Relaxed crystal structures

Sc4AsS4 (I4/m), relaxed in r2SCAN+rVV10:
{"group": "I4/m", "cell": {"a": 8.318, "c": 5.203}, "sites": [["Sc", "8h", 0.1021, 0.295, 0], ["As", "2a", 0, 0, 0], ["S", "8h", 0.1914, 0.6017, 0]]}

Sc3S4 (R-3m), relaxed in r2SCAN+rVV10:
{"group": "R-3m", "cell": {"a": 3.692, "c": 36.071}, "sites": [["Sc", "3a", 0, 0, 0], ["Sc", "6c", 0, 0, 0.2443], ["S", "6c", 0, 0, 0.3753], ["S", "6c", 0, 0, 0.1234]]}

Sc29S35 (R-3), relaxed in r2SCAN+rVV10:
{"group": "R-3", "cell": {"a": 9.759, "c": 44.75}, "sites": [["Sc", "3a", 0, 0, 0], ["Sc", "6c", 0, 0, 0.3952], ["Sc", "18f", 0.1442, 0.4293, 0.3958], ["Sc", "18f", 0.8616, 0.5765, 0.3981], ["Sc", "6c", 0, 0, 0.8014], ["Sc", "18f", 0.1441, 0.4292, 0.8015], ["Sc", "18f", 0.8583, 0.5718, 0.8012], ["S", "6c", 0, 0, 0.7009], ["S", "18f", 0.1472, 0.4343, 0.7005], ["S", "18f", 0.859, 0.5728, 0.7012], ["S", "6c", 0, 0, 0.1002], ["S", "18f", 0.1416, 0.4293, 0.0999], ["S", "18f", 0.8553, 0.5702, 0.0998], ["S", "3b", 0, 0, 0.5], ["S", "18f", 0.1428, 0.4279, 0.4999]]}

Sc29S35 (R-3), relaxed in r2SCAN:
{"group": "R-3", "cell": {"a": 9.794, "c": 45.104}, "sites": [["Sc", "3a", 0, 0, 0], ["Sc", "6c", 0, 0, 0.3959], ["Sc", "18f", 0.1434, 0.4293, 0.3963], ["Sc", "18f", 0.8615, 0.5764, 0.3985], ["Sc", "6c", 0, 0, 0.8015], ["Sc", "18f", 0.1441, 0.4292, 0.8018], ["Sc", "18f", 0.8583, 0.5719, 0.8014], ["S", "6c", 0, 0, 0.7019], ["S", "18f", 0.1483, 0.4356, 0.7011], ["S", "18f", 0.8584, 0.5726, 0.7023], ["S", "6c", 0, 0, 0.1006], ["S", "18f", 0.1415, 0.4288, 0.1003], ["S", "18f", 0.8555, 0.5703, 0.1001], ["S", "3b", 0, 0, 0.5], ["S", "18f", 0.1428, 0.4279, 0.4999]]}

Sc4AsS4 (R-3m), relaxed in r2SCAN+rVV10:
{"group": "R-3m", "cell": {"a": 3.74, "c": 45.448}, "sites": [["Sc", "6c", 0, 0, 0.3944], ["Sc", "6c", 0, 0, 0.7994], ["S", "6c", 0, 0, 0.7012], ["S", "6c", 0, 0, 0.0982], ["As", "3b", 0, 0, 0.5]]}

Sc6S7 (R-3), relaxed in r2SCAN+rVV10:
{"group": "R-3", "cell": {"a": 9.746, "c": 53.997}, "sites": [["Sc", "3a", 0, 0, 0], ["Sc", "6c", 0, 0, 0.0585], ["Sc", "18f", 0.1468, 0.4306, 0.0527], ["Sc", "18f", 0.8598, 0.5698, 0.0525], ["Sc", "6c", 0, 0, 0.7784], ["Sc", "18f", 0.1455, 0.4317, 0.7787], ["Sc", "18f", 0.8571, 0.5708, 0.7787], ["Sc", "3b", 0, 0, 0.5], ["Sc", "18f", 0.1409, 0.428, 0.5001], ["S", "6c", 0, 0, 0.6958], ["S", "18f", 0.1502, 0.4375, 0.6959], ["S", "18f", 0.8556, 0.5713, 0.6955], ["S", "6c", 0, 0, 0.4167], ["S", "18f", 0.1404, 0.4281, 0.4165], ["S", "18f", 0.8617, 0.5765, 0.4172], ["S", "6c", 0, 0, 0.1395], ["S", "18f", 0.1424, 0.4283, 0.1391], ["S", "18f", 0.8566, 0.57, 0.139]]}

Sc6S7 (P-3), relaxed in r2SCAN+rVV10:
{"group": "P-3", "cell": {"a": 9.745, "c": 17.926}, "sites": [["Sc", "1a", 0, 0, 0], ["S", "2d", "2/3", "1/3", 0.0857], ["S", "6g", 0.814, 0.7678, 0.0848], ["S", "6g", 0.5259, 0.9062, 0.0864], ["Sc", "2d", "1/3", "2/3", 0.1549], ["Sc", "6g", 0.4777, 0.0957, 0.1565], ["Sc", "6g", 0.1949, 0.2434, 0.1626], ["S", "2c", 0, 0, 0.2502], ["S", "6g", 0.1415, 0.4295, 0.2494], ["S", "6g", 0.8552, 0.5704, 0.2494], ["Sc", "2d", "2/3", "1/3", 0.3346], ["Sc", "6g", 0.8103, 0.7632, 0.3354], ["Sc", "6g", 0.524, 0.9044, 0.3345], ["S", "2d", "1/3", "2/3", 0.4171], ["S", "6g", 0.4764, 0.0952, 0.417], ["S", "6g", 0.191, 0.2384, 0.417], ["Sc", "1b", 0, 0, 0.5], ["Sc", "6g", 0.1429, 0.4282, 0.4998]]}

Sc33As8S32 (C2/m), relaxed in r2SCAN+rVV10:
{"group": "C2/m", "cell": {"a": 12.932, "b": 14.935, "c": 15.239, "beta": 98.17}, "sites": [["Sc", "2a", 0, 0, 0], ["S", "4i", 0.3477, 0, 0.1024], ["S", "4i", 0.8549, 0, 0.1002], ["S", "8j", 0.3501, 0.2512, 0.1025], ["S", "8j", 0.0971, 0.1214, 0.1005], ["S", "8j", 0.1011, 0.3748, 0.1013], ["Sc", "4i", 0.2013, 0, 0.1912], ["Sc", "4i", 0.6964, 0, 0.1834], ["Sc", "8j", 0.1976, 0.2508, 0.1838], ["Sc", "8j", 0.447, 0.1249, 0.181], ["Sc", "8j", 0.4463, 0.3723, 0.1916], ["S", "4i", 0.0492, 0, 0.2952], ["S", "4i", 0.5484, 0, 0.2928], ["S", "8j", 0.0497, 0.2506, 0.2937], ["S", "8j", 0.299, 0.1261, 0.2939], ["S", "8j", 0.2975, 0.3756, 0.2936], ["Sc", "4i", 0.3996, 0, 0.3977], ["Sc", "4i", 0.8994, 0, 0.3975], ["Sc", "8j", 0.3995, 0.2501, 0.3975], ["Sc", "8j", 0.1491, 0.1243, 0.3982], ["Sc", "8j", 0.1498, 0.3744, 0.3974], ["As", "4i", 0.2508, 0, 0.5003], ["As", "4f", 0.25, 0.25, 0.5], ["As", "4h", 0, 0.125, 0.5], ["As", "4h", 0, 0.3751, 0.5]]}

Sc31As10S30 (P-1), relaxed in r2SCAN+rVV10:
{"group": "P-1", "cell": {"a": 9.937, "b": 13.008, "c": 12.291, "alpha": 100.2, "beta": 86.75, "gamma": 109.03}, "sites": [["Sc", "1a", 0, 0, 0], ["S", "2i", 0.1918, 0.9884, 0.1266], ["S", "2i", 0.6031, 0.0882, 0.1275], ["S", "2i", -0.0013, 0.1808, 0.1266], ["S", "2i", 0.3991, 0.2873, 0.1274], ["S", "2i", 0.7989, 0.3863, 0.1289], ["S", "2i", 0.2004, 0.4875, 0.1257], ["S", "2i", 0.5982, 0.5878, 0.1289], ["S", "2i", 0.0015, 0.6909, 0.1275], ["S", "2i", 0.399, 0.7879, 0.1285], ["S", "2i", 0.8082, 0.8933, 0.1258], ["Sc", "2i", 0.4042, 0.9722, 0.2285], ["Sc", "2i", 0.7941, 0.0736, 0.2378], ["Sc", "2i", 0.2063, 0.1772, 0.2374], ["Sc", "2i", 0.5982, 0.2706, 0.227], ["Sc", "2i", 0.0017, 0.3745, 0.2283], ["Sc", "2i", 0.3985, 0.4703, 0.2267], ["Sc", "2i", 0.8012, 0.5719, 0.227], ["Sc", "2i", 0.1986, 0.6695, 0.226], ["Sc", "2i", 0.5984, 0.7705, 0.2288], ["Sc", "2i", -0.0004, 0.8679, 0.2369], ["As", "2i", 0.5991, 0.9612, 0.3713], ["S", "2i", -0.001, 0.0621, 0.3748], ["As", "2i", 0.4023, 0.1619, 0.3717], ["S", "2i", 0.8003, 0.2615, 0.373], ["As", "2i", 0.2001, 0.3634, 0.372], ["S", "2i", 0.5988, 0.4613, 0.3734], ["As", "2i", 0.001, 0.5619, 0.3707], ["S", "2i", 0.3986, 0.6615, 0.3727], ["As", "2i", 0.7985, 0.7616, 0.3711], ["S", "2i", 0.1992, 0.862, 0.3724], ["Sc", "2i", 0.2004, 0.0504, 0.5004], ["Sc", "2i", 0.6007, 0.1503, 0.5006], ["Sc", "2i", 0.0006, 0.2509, 0.5014], ["Sc", "2i", 0.4003, 0.3502, 0.5001], ["Sc", "2i", 0.8003, 0.4496, 0.4996]]}

Sc31As10S30 (P1), relaxed in r2SCAN+rVV10:
{"group": "P1", "cell": {"a": 8.412, "b": 8.322, "c": 20.932, "alpha": 90.08, "beta": 90.44, "gamma": 89.87}, "sites": [["Sc", "1a", 0, 0, 0], ["Sc", "1a", 0.8052, 0.4031, -0.0024], ["Sc", "1a", 0.6029, 0.7997, -0.0013], ["Sc", "1a", 0.3956, 0.2012, -0.0004], ["Sc", "1a", 0.1948, 0.5976, -0.0023], ["As", "1a", 0.4999, 0.4999, 0.0014], ["As", "1a", 0.2994, 0.8998, 0.0019], ["As", "1a", 0.1002, 0.3, -0.0014], ["As", "1a", 0.9003, 0.7001, -0.0008], ["As", "1a", 0.6994, 0.1016, 0.0013], ["Sc", "1a", 0.5016, 0.5011, 0.1323], ["Sc", "1a", 0.2979, 0.9018, 0.1338], ["Sc", "1a", 0.1007, 0.2975, 0.1298], ["Sc", "1a", 0.9031, 0.7045, 0.1297], ["Sc", "1a", 0.7057, 0.0999, 0.1319], ["As", "1a", 0.001, 0.0013, 0.1332], ["As", "1a", 0.8018, 0.4011, 0.1311], ["As", "1a", 0.6016, 0.8015, 0.1314], ["As", "1a", 0.4025, 0.2006, 0.1319], ["As", "1a", 0.2017, 0.6006, 0.132], ["Sc", "1a", 0.8035, 0.3984, 0.2585], ["Sc", "1a", 0.6014, 0.8007, 0.2593], ["Sc", "1a", 0.3965, 0.1966, 0.2602], ["Sc", "1a", 0.2078, 0.6117, 0.2604], ["S", "1a", 0.5036, 0.5014, 0.2585], ["S", "1a", 0.3146, 0.8985, 0.2588], ["S", "1a", 0.1073, 0.3111, 0.2586], ["S", "1a", 0.9013, 0.6944, 0.259], ["S", "1a", 0.6933, 0.1042, 0.2596], ["Sc", "1a", 0.1054, 0.2955, 0.3816], ["Sc", "1a", 0.9037, 0.7009, 0.3811], ["Sc", "1a", 0.7003, 0.1088, 0.3821], ["S", "1a", -0.0105, 0.0053, 0.3855], ["S", "1a", 0.815, 0.3979, 0.3802], ["S", "1a", 0.6182, 0.8079, 0.3816], ["S", "1a", 0.4046, 0.2039, 0.3822], ["S", "1a", 0.1891, 0.5952, 0.383], ["Sc", "1a", 0.015, 0.0068, 0.5072], ["Sc", "1a", 0.5892, 0.7954, 0.5027], ["Sc", "1a", 0.3997, 0.1994, 0.5038], ["Sc", "1a", 0.2033, 0.6029, 0.5057], ["S", "1a", 0.4899, 0.5042, 0.506], ["S", "1a", 0.3019, 0.9013, 0.5047], ["S", "1a", 0.1135, 0.2977, 0.5036], ["S", "1a", 0.9059, 0.7087, 0.5043], ["S", "1a", 0.6982, 0.0936, 0.5052], ["Sc", "1a", 0.4983, 0.5069, 0.6273], ["Sc", "1a", 0.9031, 0.6921, 0.6281], ["Sc", "1a", 0.7006, 0.1002, 0.6279], ["S", "1a", -0.0158, -0.0074, 0.6288], ["S", "1a", 0.7871, 0.403, 0.631], ["S", "1a", 0.6136, 0.7965, 0.6241], ["S", "1a", 0.4153, 0.2067, 0.6268], ["S", "1a", 0.2007, 0.6001, 0.6275], ["Sc", "1a", 0.0003, 0.0007, 0.7533], ["Sc", "1a", 0.811, 0.4043, 0.7537], ["Sc", "1a", 0.3852, 0.1933, 0.7487], ["Sc", "1a", 0.199, 0.5982, 0.7512], ["S", "1a", 0.4948, 0.4903, 0.7503], ["S", "1a", 0.2862, 0.904, 0.7511], ["S", "1a", 0.0999, 0.2991, 0.7499], ["S", "1a", 0.9116, 0.695, 0.7488], ["S", "1a", 0.7012, 0.107, 0.7501], ["Sc", "1a", 0.5027, 0.5086, 0.8744], ["Sc", "1a", 0.2935, 0.9003, 0.874], ["Sc", "1a", 0.7059, 0.0902, 0.8745], ["S", "1a", -0.0041, -0.0038, 0.8726], ["S", "1a", 0.784, 0.3917, 0.8727], ["S", "1a", 0.5856, 0.8044, 0.8747], ["S", "1a", 0.4104, 0.1963, 0.8716], ["S", "1a", 0.2141, 0.6047, 0.8717]]}
